Relaxed surfaces of LiSc2Te4 (Fd-3m)

Miller indices refer to the conventional cell with roughly a = 11.9 Å. A slab's termination, or an adsorbate's site, needn't be the most stable one. Unless it was free, the lattice is the bulk crystal's, which may come from another functional.

A (100) slab (4 Li, 8 Sc and 16 Te atoms), relaxed in RPBE with the first 20 atoms held:
28
Lattice="8.5974 0 0 0 8.5974 0 0 0 27.2251" pbc="T T F"
Te 6.448 2.032 10.49
Te 6.448 6.566 10.49
Sc 0 0 10.573
Sc 4.299 0 10.573
Te 2.149 2.032 10.656
Te 2.149 6.566 10.656
Li 6.448 4.299 12.093
Te 0.118 0 13.529
Te 4.181 0 13.529
Sc 2.149 2.149 13.613
Sc 2.149 6.448 13.613
Te 0.118 4.299 13.696
Te 4.181 4.299 13.696
Li 6.448 0 15.132
Te 2.149 2.267 16.569
Te 2.149 6.33 16.569
Te 6.448 2.267 16.735
Sc 0 4.299 16.652
Sc 4.299 4.299 16.652
Te 6.448 6.33 16.735
Te 0.124 0.588 7.624
Te 6.52 5.179 8.024
Sc 8.449 2.953 8.824
Li 4.138 4.52 9.768
Li 4.138 0.221 17.457
Sc 8.449 7.252 18.401
Te 6.52 0.88 19.201
Te 0.124 4.887 19.601

A (100) slab with CO added as an adsorbate (1 C, 4 Li, 1 O, 8 Sc and 16 Te atoms), relaxed in RPBE with the first 18 atoms held:
30
Lattice="8.5974 0 0 0 8.5974 0 0 0 27.2251" pbc="T T F"
Te 0.124 0.588 6.374
Te 6.52 5.179 6.774
Sc 8.449 2.953 7.574
Li 4.138 4.52 8.518
Te 6.448 2.032 9.24
Te 6.448 6.566 9.24
Sc 0 0 9.323
Sc 4.299 0 9.323
Te 2.149 2.032 9.406
Te 2.149 6.566 9.406
Li 6.448 4.299 10.843
Te 0.118 0 12.279
Te 4.181 0 12.279
Sc 2.149 2.149 12.363
Te 0.118 4.299 12.446
Te 4.181 4.299 12.446
Sc 2.149 6.448 12.363
Li 6.448 0 13.882
Sc 4.144 4.273 15.218
Te 6.4 6.185 15.293
Te 2.251 2.16 15.429
Sc 0.189 4.164 15.418
Te 2.16 6.5 15.482
Te 6.438 2.253 15.557
Li 4.585 7.938 16.565
Sc 8.273 7.059 17.259
Te 6.565 0.821 17.979
Te 8.596 4.559 18.317
C 8.331 7.183 19.533
O 8.351 7.256 20.685

A (100) slab with CO added as an adsorbate (1 C, 4 Li, 1 O, 8 Sc and 16 Te atoms), relaxed in RPBE with the first 18 atoms held:
30
Lattice="8.5974 0 0 0 8.5974 0 0 0 27.2251" pbc="T T F"
Te 0.124 0.588 6.374
Te 6.52 5.179 6.774
Sc 8.449 2.953 7.574
Li 4.138 4.52 8.518
Te 6.448 2.032 9.24
Te 6.448 6.566 9.24
Sc 0 0 9.323
Sc 4.299 0 9.323
Te 2.149 2.032 9.406
Te 2.149 6.566 9.406
Li 6.448 4.299 10.843
Te 0.118 0 12.279
Te 4.181 0 12.279
Sc 2.149 2.149 12.363
Te 0.118 4.299 12.446
Te 4.181 4.299 12.446
Sc 2.149 6.448 12.363
Li 6.448 0 13.882
Te 6.391 6.161 15.147
Sc 4.097 4.239 15.259
Te 2.157 6.517 15.435
Te 2.187 2.136 15.46
Sc 0.164 4.18 15.486
Te 6.442 2.223 15.646
Li 4.589 7.875 16.539
Sc 8.221 7.172 17.018
C 4.198 4.274 17.661
Te 6.49 0.741 18.05
Te 8.525 4.865 18.332
O 4.204 4.261 18.801

A (100) slab with CO2H added as an adsorbate (1 C, 1 H, 4 Li, 2 O, 8 Sc and 16 Te atoms), relaxed in RPBE with the first 18 atoms held:
32
Lattice="8.5974 0 0 0 8.5974 0 0 0 27.2251" pbc="T T F"
Te 0.124 0.588 6.374
Te 6.52 5.179 6.774
Sc 8.449 2.953 7.574
Li 4.138 4.52 8.518
Te 6.448 2.032 9.24
Te 6.448 6.566 9.24
Sc 0 0 9.323
Sc 4.299 0 9.323
Te 2.149 2.032 9.406
Te 2.149 6.566 9.406
Li 6.448 4.299 10.843
Te 0.118 0 12.279
Te 4.181 0 12.279
Sc 2.149 2.149 12.363
Te 0.118 4.299 12.446
Te 4.181 4.299 12.446
Sc 2.149 6.448 12.363
Li 6.448 0 13.882
Sc 4.197 4.164 15.221
Sc 0.128 4.085 15.306
Te 6.446 6.133 15.28
Te 2.21 2.114 15.397
Te 2.122 6.362 15.552
Te 6.419 2.3 15.789
Li 4.608 7.685 16.722
Sc 8.21 6.993 17.365
Te 6.465 0.323 18.375
Te 8.187 4.25 18.487
O 1.105 6.793 18.976
C 0.986 5.615 19.398
O 1.701 5.198 20.452
H 2.245 5.956 20.763

A (100) slab with CO2H added as an adsorbate (1 C, 1 H, 4 Li, 2 O, 8 Sc and 16 Te atoms), relaxed in RPBE with the first 18 atoms held:
32
Lattice="8.5974 0 0 0 8.5974 0 0 0 27.2251" pbc="T T F"
Te 0.124 0.588 6.374
Te 6.52 5.179 6.774
Sc 8.449 2.953 7.574
Li 4.138 4.52 8.518
Te 6.448 2.032 9.24
Te 6.448 6.566 9.24
Sc 0 0 9.323
Sc 4.299 0 9.323
Te 2.149 2.032 9.406
Te 2.149 6.566 9.406
Li 6.448 4.299 10.843
Te 0.118 0 12.279
Te 4.181 0 12.279
Sc 2.149 2.149 12.363
Te 0.118 4.299 12.446
Te 4.181 4.299 12.446
Sc 2.149 6.448 12.363
Li 6.448 0 13.882
Sc 4.306 4.07 15.214
Sc 0.121 4.161 15.331
Te 2.204 2.132 15.403
Te 2.345 6.302 15.446
Te 6.451 6.27 15.442
Te 6.557 2.262 15.764
Sc 0.054 7.48 16.688
Li 5.811 7.201 18.156
Te 0.359 5.079 18.352
Te 7.581 0.693 18.458
C 6.962 4.864 19.306
O 6.075 5.713 19.251
H 7.432 3.077 19.838
O 6.746 3.757 20.027

A (100) slab (4 Li, 8 Sc and 16 Te atoms), relaxed in RPBE with the first 18 atoms held:
28
Lattice="8.5974 0 0 0 8.5974 0 0 0 27.2251" pbc="T T F"
Te 0.124 0.588 6.374
Te 6.52 5.179 6.774
Sc 8.449 2.953 7.574
Li 4.138 4.52 8.518
Te 6.448 2.032 9.24
Te 6.448 6.566 9.24
Sc 0 0 9.323
Sc 4.299 0 9.323
Te 2.149 2.032 9.406
Te 2.149 6.566 9.406
Li 6.448 4.299 10.843
Te 0.118 0 12.279
Te 4.181 0 12.279
Sc 2.149 2.149 12.363
Te 0.118 4.299 12.446
Te 4.181 4.299 12.446
Sc 2.149 6.448 12.363
Li 6.448 0 13.882
Sc 4.148 4.235 15.211
Te 6.41 6.156 15.152
Te 2.246 2.149 15.446
Te 2.206 6.498 15.438
Sc 0.205 4.172 15.494
Te 6.483 2.228 15.641
Li 4.63 7.795 16.626
Sc 8.252 7.167 17.01
Te 6.521 0.748 18.045
Te 8.547 4.869 18.335
